Relaxed surfaces of Ba2AuPtC8 (P-6m2)

Miller indices refer to the conventional cell with roughly a = 5.0 Å, c = 9.3 Å. A slab's termination, or an adsorbate's site, needn't be the most stable one. Unless it was free, the lattice is the bulk crystal's, which may come from another functional.

A (0001) slab (2 Au, 4 Ba, 16 C and 2 Pt atoms), relaxed in r2SCAN with the first 11 atoms held:
24
Lattice="4.9295 0 0 -2.4647 4.2691 0 0 0 31.7797" pbc="T T F"
Pt 2.465 1.423 12.603
Au 0 2.846 12.603
Ba 0 0 14.473
C 1.234 0.712 17.307
C 3.696 0.712 17.307
C 0 1.425 17.307
C 2.465 1.423 17.307
C 0 2.846 17.307
C 2.465 2.844 17.307
C -1.231 3.557 17.307
C 1.231 3.557 17.307
C 1.233 0.712 7.853
C 3.697 0.712 7.853
C 0 1.423 7.853
C 2.465 1.423 7.871
C 0 2.846 7.872
C 2.465 2.846 7.853
C -1.232 3.557 7.853
C 1.232 3.557 7.853
Ba 0 0 10.736
Ba 0 0 20.093
Au 0 2.846 21.981
Pt 2.465 1.423 22.118
Ba 0 0 23.786

A (10-12) slab (4 Au, 8 Ba, 32 C and 4 Pt atoms), relaxed in r2SCAN with the first 16 atoms held:
48
Lattice="4.9295 0 0 0 12.7038 0 0 0 27.7964" pbc="T T F"
C 1.234 7.444 11.79
C 3.696 7.444 11.79
C 1.234 6.487 12.845
C 3.696 6.487 12.845
C 0 6.008 13.373
C 2.465 6.009 13.371
Au 0 12.361 13.371
Ba 2.465 1.998 13.574
Ba 0 9.064 14.222
C 0 5.053 14.425
C 2.465 5.054 14.424
Pt 2.465 11.404 14.425
C 1.231 4.575 14.951
C 3.699 4.575 14.951
C 1.231 3.617 16.006
C 3.699 3.617 16.006
Ba 0 1.075 8.029
Pt 2.465 3.693 8.233
C 2.465 11.191 8.438
C 0 11.159 8.462
C 1.236 10.535 8.795
C 3.694 10.535 8.795
C 1.235 9.375 9.679
C 3.695 9.375 9.679
Ba 0 4.642 9.842
C 0 8.877 10.187
C 2.465 8.865 10.183
Au 2.465 2.249 10.446
C 0 7.901 11.237
Ba 2.465 11.811 11.187
Pt 0 1.577 11.322
C 2.465 7.917 11.256
C 0 3.141 16.536
Au 2.465 9.498 16.451
C 2.465 3.154 16.555
Ba 0 11.864 16.63
Pt 0 8.685 17.307
C 0 2.178 17.597
C 2.465 2.167 17.596
Ba 2.465 6.419 17.555
C 1.229 1.666 18.098
C 3.7 1.666 18.098
C 1.228 0.51 18.988
C 3.702 0.51 18.988
C 2.465 12.597 19.327
C 0 12.564 19.357
Au 0 7.341 19.68
Ba 2.465 10.024 19.804

A (11-22) slab (5 Au, 10 Ba, 40 C and 5 Pt atoms), relaxed in r2SCAN:
60
Lattice="8.5381 0 0 0 10.6201 0 0 0 26.7185" pbc="T T F"
C 7.921 8.948 8.053
C 0.622 8.951 8.058
Ba 4.3 0.228 8.4
C 1.517 8.434 9.03
C 7.027 8.418 9.021
C 2.889 8.617 9.119
C 5.654 8.594 9.105
Au 7.195 2.9 9.203
Pt 1.361 2.826 9.472
Ba 4.139 4.447 9.94
C 0.713 7.714 10.031
C 7.83 7.707 10.028
C 4.999 7.845 10.104
C 3.543 7.857 10.11
Ba 0.007 0.138 10.382
C 1.419 7.14 11.134
C 2.843 7.147 11.139
C 5.699 7.132 11.131
C 7.123 7.131 11.129
Pt 5.671 1.828 11.185
Au 2.921 1.678 11.326
Ba 0.006 3.502 12.117
C 0.709 6.575 12.235
C 3.557 6.558 12.233
C 4.986 6.553 12.23
C 7.832 6.572 12.233
Ba 4.315 9.584 12.531
Pt 1.271 0.734 13.359
Au 7.057 0.734 13.359
C 1.429 6.044 13.359
C 2.842 6.044 13.359
C 5.7 6.044 13.359
C 7.112 6.044 13.359
Ba 4.315 2.504 14.187
C 0.709 5.513 14.484
C 3.557 5.53 14.486
C 4.986 5.535 14.489
C 7.832 5.516 14.486
Ba 0.006 8.585 14.602
Au 2.921 10.41 15.392
Pt 5.671 10.26 15.534
C 1.419 4.948 15.585
C 2.843 4.941 15.58
C 5.699 4.956 15.587
C 7.123 4.957 15.59
Ba 0.007 1.33 16.337
C 3.543 4.231 16.608
C 4.999 4.243 16.615
C 0.713 4.374 16.687
C 7.83 4.38 16.691
Ba 4.139 7.64 16.778
Pt 1.361 9.262 17.247
Au 7.195 9.187 17.515
C 2.889 3.47 17.6
C 5.654 3.494 17.613
C 1.517 3.654 17.689
C 7.027 3.67 17.698
Ba 4.3 1.24 18.318
C 0.622 3.137 18.66
C 7.921 3.14 18.665

A (10-13) slab (5 Au, 10 Ba, 40 C and 5 Pt atoms), relaxed in r2SCAN with the first 24 atoms held:
60
Lattice="4.9295 0 0 2.4647 15.8906 0 0 0 27.5954" pbc="T T F"
Ba 4.929 3.891 11.514
Pt 4.929 0.49 11.692
C 3.699 8.435 11.692
C 6.16 8.435 11.692
C 2.465 7.861 12.114
C 4.929 7.862 12.113
C 2.465 6.715 12.955
C 4.929 6.717 12.954
C 1.234 6.143 13.376
C 3.696 6.143 13.376
Au 2.465 14.087 13.376
Ba 2.465 10.687 13.554
Ba 2.465 0.45 14.041
C 1.234 4.994 14.219
C 3.696 4.994 14.219
Pt 4.929 12.94 14.219
C 2.465 4.422 14.64
C 4.929 4.42 14.641
C 2.465 3.276 15.481
C 4.929 3.275 15.482
C 1.231 2.702 15.903
C 3.699 2.702 15.903
Au 4.929 10.647 15.904
Ba 4.929 7.246 16.082
C 4.929 13.962 8.349
C 2.465 13.941 8.377
Ba 4.929 0.742 8.499
Au 4.929 4.787 8.556
C 3.699 13.248 8.561
C 6.16 13.248 8.561
Ba 2.465 6.807 9.232
C 3.699 11.918 9.166
C 6.16 11.918 9.166
Pt 2.465 3.767 9.298
C 2.465 11.314 9.544
C 4.929 11.305 9.539
C 2.465 10.127 10.355
C 4.929 10.13 10.365
C 3.699 9.559 10.794
C 6.16 9.559 10.794
Au 2.465 1.604 10.944
Ba 4.929 14.085 11.124
Ba 2.465 12.913 16.492
Pt 2.465 9.625 16.597
C 1.231 1.576 16.797
C 3.699 1.576 16.797
C 2.465 1.008 17.237
C 4.929 1.002 17.224
C 2.465 15.723 18.057
C 4.929 15.715 18.051
C 3.696 15.112 18.434
C 6.163 15.112 18.434
Ba 2.465 4.343 18.493
Au 2.465 7.625 18.465
Pt 4.929 6.216 18.771
C 3.695 13.785 19.046
C 6.164 13.785 19.046
Ba 4.929 10.364 19.173
C 4.929 13.087 19.223
C 2.465 13.077 19.271

A (10-11) slab (3 Au, 6 Ba, 24 C and 3 Pt atoms), relaxed in r2SCAN with the first 12 atoms held:
36
Lattice="4.9295 0 0 2.4647 10.3301 0 0 0 26.1666" pbc="T T F"
Pt 2.465 1.343 11.787
C 3.699 6.507 11.788
C 6.16 6.507 11.788
Ba 2.465 9.382 12.311
C 2.465 6.213 12.437
C 4.929 6.214 12.435
C 2.465 5.625 13.731
C 4.929 5.626 13.73
Ba 4.929 2.457 13.856
Au 2.465 0.166 14.379
C 3.696 5.332 14.378
C 6.163 5.332 14.378
Ba 2.465 0.975 7.75
C 3.702 8.955 8.268
C 6.157 8.955 8.268
Pt 4.929 3.128 8.356
C 2.465 8.443 8.757
C 4.929 8.436 8.787
Ba 2.465 4.186 9.89
C 2.465 7.52 9.886
C 4.929 7.542 9.92
C 3.698 7.155 10.509
C 6.161 7.155 10.509
Au 4.929 1.836 10.678
Pt 2.465 9.9 15.41
C 1.234 4.701 15.664
C 3.696 4.701 15.664
Ba 4.929 7.665 16.045
C 2.465 4.331 16.261
C 4.929 4.346 16.29
C 4.929 3.444 17.434
C 2.465 3.459 17.41
C 1.237 2.945 17.93
C 3.692 2.945 17.93
Au 2.465 8.679 17.911
Ba 2.465 0.629 18.328

A (20-23) slab (6 Au, 12 Ba, 48 C and 6 Pt atoms), relaxed in r2SCAN with the first 30 atoms held:
72
Lattice="4.9295 0 0 2.4647 22.759 0 0 0 27.8566" pbc="T T F"
Ba 4.929 13.209 11.893
Au 2.465 10.863 12.017
C 1.231 4.973 12.312
C 3.699 4.973 12.312
C 2.465 16.353 12.311
C 4.929 16.354 12.31
C 2.465 4.572 12.901
C 4.929 4.573 12.899
C 3.696 15.953 12.899
C 6.163 15.953 12.899
Pt 4.929 10.062 13.193
Ba 2.465 7.716 13.318
Ba 4.929 0.629 13.657
Au 4.929 21.042 13.782
C 2.465 3.772 14.076
C 4.929 3.773 14.074
C 3.696 15.151 14.076
C 6.163 15.151 14.076
C 1.234 3.372 14.663
C 3.696 3.372 14.663
C 2.465 14.751 14.664
C 4.929 14.75 14.665
Pt 2.465 20.241 14.958
Ba 4.929 17.894 15.082
Ba 2.465 10.807 15.422
Au 4.929 8.461 15.546
C 1.234 2.57 15.841
C 3.696 2.57 15.841
C 2.465 13.951 15.839
C 4.929 13.95 15.84
Pt 4.929 1.639 8.036
Ba 4.929 22.489 8.304
Ba 4.929 10.427 9.202
C 1.227 8.004 9.278
C 3.703 8.004 9.278
C 2.465 7.409 9.663
C 4.929 7.395 9.688
Ba 2.465 3.09 9.942
Pt 2.465 12.583 10.043
Au 4.929 0.74 10.543
C 2.465 6.294 10.606
C 4.929 6.304 10.639
C 3.693 17.936 10.825
C 6.166 17.936 10.825
C 1.231 5.825 11.157
C 3.698 5.825 11.157
C 2.465 17.339 11.257
C 4.929 17.372 11.257
Pt 2.465 0.045 11.461
Ba 2.465 20.27 11.5
C 2.465 2.11 16.373
C 4.929 2.114 16.4
C 3.696 13.568 16.433
C 6.163 13.568 16.433
Pt 2.465 7.696 16.45
Ba 4.929 5.396 16.71
Au 2.465 18.503 17.101
C 2.465 1.046 17.348
C 4.929 1.029 17.372
C 3.697 12.718 17.58
C 6.162 12.718 17.58
Ba 4.929 20.839 17.714
C 1.237 0.443 17.765
C 3.692 0.443 17.765
C 4.929 12.238 18.09
C 2.465 12.253 18.127
Au 2.465 6.091 18.726
C 2.465 11.163 19.089
C 4.929 11.176 19.065
C 1.228 10.583 19.494
C 3.701 10.583 19.494
Ba 4.929 8.237 19.568

A (10-10) slab (3 Au, 6 Ba, 24 C and 3 Pt atoms), relaxed in r2SCAN with the first 14 atoms held:
36
Lattice="4.9295 0 0 0 9.4067 0 0 0 28.6072" pbc="T T F"
Ba 2.465 2.834 12.169
Ba 2.465 6.573 12.169
C 1.231 0 12.881
C 3.699 0 12.881
C 0 0 13.592
C 2.465 0 13.594
Au 0 4.703 13.592
C 0 0 15.014
C 2.465 0 15.015
Pt 2.465 4.703 15.015
C 1.234 0 15.726
C 3.696 0 15.726
Ba 0 2.834 16.438
Ba 0 6.573 16.438
Ba 0 6.124 7.813
C 1.228 8.274 8.771
C 3.702 8.274 8.771
C 0 8.63 9.409
C 2.465 8.628 9.383
Au 2.465 4.663 9.601
C 2.465 9.175 10.738
C 0 9.135 10.766
Pt 0 4.675 10.897
C 1.231 9.298 11.45
C 3.698 9.298 11.45
C 1.233 0.106 17.157
C 3.696 0.106 17.157
C 2.465 0.266 17.842
Au 2.465 4.743 17.84
C 0 0.228 17.871
Pt 0 4.708 18.749
C 0 0.764 19.23
C 2.465 0.764 19.201
C 1.237 1.117 19.843
C 3.692 1.117 19.843
Ba 2.465 3.28 20.772

A (11-23) slab (6 Au, 12 Ba, 48 C and 6 Pt atoms), relaxed in r2SCAN with the first 24 atoms held:
72
Lattice="8.5381 0 0 4.2691 11.965 0 0 0 26.6454" pbc="T T F"
Au 2.846 0.651 11.777
Pt 5.692 0.651 11.777
C 3.557 6.635 11.776
C 4.981 6.635 11.776
C 7.826 6.633 11.778
C 9.251 6.633 11.778
Ba 8.538 9.623 12.559
C 2.844 5.872 12.746
C 5.694 5.872 12.746
C 7.115 5.872 12.746
C 9.961 5.872 12.746
Ba 8.538 2.121 12.932
C 3.557 5.11 13.716
C 4.981 5.11 13.716
C 7.826 5.112 13.713
C 9.251 5.112 13.713
Pt 5.692 11.093 13.714
Au 11.384 11.093 13.714
Ba 4.269 8.1 14.497
C 2.846 4.349 14.683
C 5.692 4.349 14.683
C 7.113 4.349 14.683
C 9.963 4.349 14.683
Ba 4.269 0.598 14.87
C 3.638 9.655 7.994
C 4.9 9.653 7.991
Ba 4.222 0.765 8.324
C 7.851 10.094 8.339
C 9.218 10.103 8.346
Au 2.828 3.863 8.434
Pt 5.516 3.724 8.563
Ba 8.303 5.001 8.911
C 5.724 8.91 8.853
C 11.349 8.918 8.858
C 7.136 9.04 8.954
C 9.937 9.048 8.959
C 3.551 8.107 9.783
C 4.983 8.104 9.781
C 7.823 8.172 9.847
C 9.253 8.174 9.847
Au 7.135 2.152 9.971
Pt 1.382 2.24 10.091
Ba 4.287 11.174 10.493
C 2.847 7.379 10.792
C 5.689 7.376 10.79
C 7.108 7.377 10.796
C 9.967 7.377 10.795
Ba 4.268 3.501 11.238
Au 7.132 9.626 15.576
Pt 9.93 9.582 15.557
C 3.559 3.595 15.664
C 4.981 3.587 15.656
C 7.829 3.603 15.674
C 9.249 3.599 15.671
Ba 8.467 6.737 16.255
C 1.419 2.814 16.628
C 2.844 2.818 16.639
C 5.695 2.815 16.633
C 7.12 2.818 16.638
Ba 4.312 10.949 16.934
Pt 5.666 7.809 17.214
C 3.553 1.939 17.523
C 0.712 1.964 17.541
C 4.987 1.953 17.536
C 7.826 1.961 17.543
Au 11.261 7.95 17.453
Ba 4.406 5.25 18.042
C 2.81 0.883 18.146
C 5.726 0.939 18.216
C 7.076 0.936 18.201
C 1.469 0.953 18.191
Ba 8.71 10.493 18.518

A (11-22) slab (5 Au, 10 Ba, 40 C and 5 Pt atoms), relaxed in r2SCAN with the first 24 atoms held:
60
Lattice="8.5381 0 0 0 10.6201 0 0 0 26.4933" pbc="T T F"
Au 2.846 1.878 11.176
Pt 5.692 1.878 11.176
C 1.423 7.188 11.176
C 2.844 7.188 11.176
C 5.694 7.188 11.176
C 7.115 7.188 11.176
Ba 0 3.534 12.044
C 0.712 6.617 12.266
C 3.557 6.615 12.269
C 4.981 6.615 12.269
C 7.826 6.617 12.266
Ba 4.269 9.698 12.491
Pt 1.423 0.734 13.359
Au 7.115 0.734 13.359
C 1.425 6.044 13.359
C 2.846 6.044 13.359
C 5.692 6.044 13.359
C 7.113 6.044 13.359
Ba 4.269 2.39 14.227
C 3.557 5.473 14.45
C 4.981 5.473 14.449
C 0.712 5.471 14.452
C 7.826 5.471 14.452
Ba 0 8.554 14.675
Ba 4.175 1.304 7.973
C 0.628 8.91 8.012
C 7.909 8.911 8.013
C 3.581 9.411 8.265
C 4.954 9.425 8.27
C 1.458 8.35 8.994
C 7.078 8.352 8.994
Au 7.116 3.081 9.132
C 2.868 8.489 9.065
C 5.668 8.498 9.067
Pt 1.3 3.015 9.319
Ba 4.194 4.588 10.075
C 0.714 7.728 10.055
C 7.822 7.727 10.055
C 3.555 7.798 10.097
C 4.983 7.8 10.097
Ba 8.512 0.262 10.189
Au 2.894 10.24 15.422
C 1.418 4.865 15.534
C 2.844 4.869 15.541
C 5.694 4.875 15.542
C 7.119 4.871 15.54
Pt 5.676 10.161 15.481
Ba 0.034 1.221 16.463
C 0.711 4.22 16.595
C 3.551 4.178 16.577
C 4.988 4.189 16.583
C 7.825 4.219 16.596
Ba 4.139 7.513 16.807
Pt 1.381 9.094 17.329
C 2.804 3.291 17.417
C 1.468 3.371 17.445
C 5.731 3.332 17.45
C 7.074 3.364 17.452
Au 7.157 9.072 17.556
Ba 4.36 0.988 18.195

A (21-32) slab (7 Au, 14 Ba, 56 C and 7 Pt atoms), relaxed in r2SCAN with the first 30 atoms held:
84
Lattice="10.6201 0 0 4.5762 12.213 0 0 0 26.8357" pbc="T T F"
Ba 4.798 8.151 11.617
C 10.62 3.979 11.715
Pt 7.598 10.086 11.715
C 12.908 10.087 11.716
C 10.049 2.703 11.969
C 12.335 8.808 11.971
C 8.903 0.144 12.479
C 11.193 6.252 12.477
Au 5.31 4.974 12.733
C 10.62 4.973 12.732
C 12.908 11.081 12.733
Ba 8.11 6.91 12.831
Ba 1.366 0.483 13.144
Pt 4.166 2.418 13.242
C 9.476 2.419 13.243
C 11.764 8.525 13.242
C 8.903 1.14 13.498
C 11.193 7.249 13.496
C 10.047 4.69 14.005
C 12.337 10.798 14.003
C 9.476 3.413 14.259
Au 6.454 9.52 14.259
C 11.764 9.518 14.258
Ba 9.254 11.455 14.357
Ba 2.51 5.029 14.67
C 8.332 0.857 14.768
Pt 5.31 6.964 14.768
C 10.62 6.965 14.769
C 10.047 5.686 15.024
C 12.337 11.794 15.022
C 4.567 10.651 8.271
Ba 7.212 11.492 8.297
C 3.85 9.606 8.397
C 13.128 6.959 8.843
C 0.604 0.785 8.935
Pt 5.371 0.776 9.034
C 12.627 5.799 9.081
C 15.049 11.845 9.095
Ba 3.711 3.589 9.53
C 13.587 9.328 9.462
C 11.654 3.118 9.621
C 12.985 8.075 9.691
C 10.997 1.877 9.821
Au 7.603 8.101 9.836
Ba 10.378 10.097 9.966
C 11.868 5.48 10.233
C 14.176 11.613 10.235
C 11.338 4.173 10.49
Pt 6.493 5.718 10.482
C 13.529 10.369 10.453
C 12.337 7.802 10.947
C 10.131 1.686 10.97
C 9.514 0.424 11.214
Ba 6.972 2.467 11.183
C 11.784 6.518 11.202
Au 4.105 0.418 11.397
C 8.905 3.135 15.543
C 11.172 9.233 15.527
Au 3.049 1.83 15.684
C 8.361 1.84 15.802
C 10.564 7.978 15.761
Ba 5.834 3.789 15.922
Pt 6.396 11.624 16.043
Ba 3.772 9.598 16.206
C 9.381 5.482 16.286
C 11.727 11.509 16.284
C 11.098 10.25 16.528
C 8.882 4.163 16.55
C 9.792 7.772 16.956
C 7.742 1.534 17.066
Au 4.144 6.338 17.202
C 9.143 6.521 17.187
C 7.071 0.319 17.273
Ba 10.909 2.053 17.55
Pt 3.054 3.851 17.466
C 10.231 10.053 17.677
C 8.283 3.763 17.774
C 9.554 8.843 17.865
C 7.72 2.628 17.974
Ba 7.085 7.982 18.143
C 6.149 0.135 18.336
C 9.989 11.238 18.469
Au 5.574 11.203 18.625
Ba 3.752 0.994 19.053
